Relaxed structures: Fm-3m Ag(100) on R-3m Ca2AsI(10-14)

9 cells of Ag(100) on 2 of Ca2AsI(10-14), with [01-1] along [1-210]; the film is strained by +3.5% and +1.0% in the plane and −3.1% along its normal. The learned potential PET-MAD placed the film on the substrate, for up to three pairs of terminations. DFT then relaxed up to 6 Å on each side of the interface, with the rest of the substrate held and the rest of the film rigid, and the same atoms of each slab alone.

The interface (Ag54As12Ca24I12), relaxed in r2SCAN+rVV10:
102
Lattice="8.7439 0 0 0 8.961 0 0 0 43.2" pbc="T T F"
I 2.186 2.826 7.476
I 6.558 2.826 7.476
Ca 4.368 5.431 7.512
Ca 8.74 5.431 7.512
As 2.182 7.234 7.541
As 6.554 7.234 7.541
Ca 4.366 0.179 7.789
Ca 8.738 0.179 7.789
Ca 2.181 7.485 10.451
Ca 6.553 7.485 10.451
As 4.37 0.432 10.673
As 8.742 0.432 10.673
I 0 4.909 10.718
I 4.372 4.909 10.718
Ca 2.186 2.34 10.872
Ca 6.558 2.34 10.872
Ca 0 0.659 13.559
Ca 4.372 0.659 13.559
As 2.186 2.562 13.789
As 6.558 2.562 13.789
I 2.186 7.042 13.789
I 6.558 7.042 13.789
Ca 0 4.465 14.019
Ca 4.372 4.465 14.019
Ca 2.186 2.792 16.687
Ca 6.558 2.792 16.687
I 0 0.214 16.917
I 4.372 0.214 16.917
As 0 4.695 16.917
As 4.372 4.695 16.917
Ca 2.186 6.598 17.147
Ca 6.558 6.598 17.147
Ca -0.001 4.938 19.791
Ca 4.373 4.929 19.804
I 2.197 2.302 19.991
I 6.547 2.301 19.991
As 2.193 6.84 20.06
As 6.551 6.841 20.061
Ca 0 8.719 20.219
Ca 4.371 8.717 20.325
I 8.739 4.423 22.927
I 4.377 4.411 22.958
Ca 2.158 7.008 23.005
Ca 6.582 7.016 23.007
As 0.001 0.031 23.074
As 4.362 0.011 23.323
Ca 2.149 1.936 23.279
Ca 6.59 1.925 23.285
Ag 2.877 0.032 25.74
Ag 5.735 0.044 25.738
Ag 8.679 0.089 25.678
Ag 8.667 3.07 25.927
Ag 8.665 6.09 25.887
Ag 2.836 3.103 26.048
Ag 5.751 3.102 26.033
Ag 2.83 6.033 25.996
Ag 5.758 6.042 25.984
Ag 1.375 1.502 27.79
Ag 4.297 1.512 27.846
Ag 7.217 1.505 27.784
Ag 1.373 7.61 27.801
Ag 7.219 7.612 27.797
Ag 1.343 4.586 27.899
Ag 4.299 4.586 27.95
Ag 7.239 4.586 27.89
Ag 4.297 7.585 27.864
Ag 8.665 0.09 29.84
Ag 2.822 3.047 29.837
Ag 5.768 3.047 29.838
Ag 8.664 3.031 29.83
Ag 8.664 6.105 29.846
Ag 2.826 0.088 29.852
Ag 5.765 0.089 29.851
Ag 2.82 6.086 29.856
Ag 5.771 6.087 29.856
Ag 1.379 1.582 31.861
Ag 4.294 1.582 31.861
Ag 7.209 1.582 31.861
Ag 1.379 4.569 31.861
Ag 4.294 4.569 31.861
Ag 7.209 4.569 31.861
Ag 1.379 7.556 31.861
Ag 4.294 7.556 31.861
Ag 7.209 7.556 31.861
Ag 2.834 0.087 33.849
Ag 5.748 0.087 33.849
Ag 8.663 0.087 33.849
Ag 2.834 3.074 33.849
Ag 5.748 3.074 33.849
Ag 8.663 3.074 33.849
Ag 2.834 6.061 33.849
Ag 5.748 6.061 33.849
Ag 8.663 6.061 33.849
Ag 1.375 1.583 35.787
Ag 4.29 1.583 35.787
Ag 7.205 1.583 35.787
Ag 1.375 4.57 35.787
Ag 4.29 4.57 35.787
Ag 7.205 4.57 35.787
Ag 1.375 7.557 35.787
Ag 4.29 7.557 35.787
Ag 7.205 7.557 35.787

The strained slab of Fm-3m Ag(100) alone (Ag54), relaxed in r2SCAN+rVV10:
54
Lattice="8.7439 0 0 0 8.961 0 0 0 23.04" pbc="T T F"
Ag 2.823 0.097 6.584
Ag 5.738 0.097 6.584
Ag 8.653 0.097 6.584
Ag 2.823 3.084 6.584
Ag 5.738 3.084 6.584
Ag 8.653 3.084 6.584
Ag 2.823 6.071 6.584
Ag 5.738 6.071 6.584
Ag 8.653 6.071 6.584
Ag 1.366 1.59 8.514
Ag 4.281 1.59 8.514
Ag 7.196 1.59 8.514
Ag 1.366 4.577 8.514
Ag 4.281 4.577 8.514
Ag 7.196 4.577 8.514
Ag 1.366 7.564 8.514
Ag 4.281 7.564 8.514
Ag 7.196 7.564 8.514
Ag 2.824 0.097 10.499
Ag 5.739 0.097 10.499
Ag 8.654 0.097 10.499
Ag 2.824 3.083 10.499
Ag 5.739 3.083 10.499
Ag 8.654 3.083 10.499
Ag 2.824 6.071 10.499
Ag 5.739 6.071 10.499
Ag 8.654 6.071 10.499
Ag 1.368 1.59 12.508
Ag 4.282 1.59 12.508
Ag 7.197 1.59 12.508
Ag 1.368 4.577 12.508
Ag 4.282 4.577 12.508
Ag 7.197 4.577 12.508
Ag 1.368 7.564 12.508
Ag 4.282 7.564 12.508
Ag 7.197 7.564 12.508
Ag 2.822 0.095 14.495
Ag 5.737 0.095 14.495
Ag 8.651 0.095 14.495
Ag 2.822 3.082 14.495
Ag 5.737 3.082 14.495
Ag 8.651 3.082 14.495
Ag 2.822 6.069 14.495
Ag 5.737 6.069 14.495
Ag 8.651 6.069 14.495
Ag 1.364 1.59 16.434
Ag 4.278 1.59 16.434
Ag 7.193 1.59 16.434
Ag 1.364 4.577 16.434
Ag 4.278 4.577 16.434
Ag 7.193 4.577 16.434
Ag 1.364 7.564 16.434
Ag 4.278 7.564 16.434
Ag 7.193 7.564 16.434
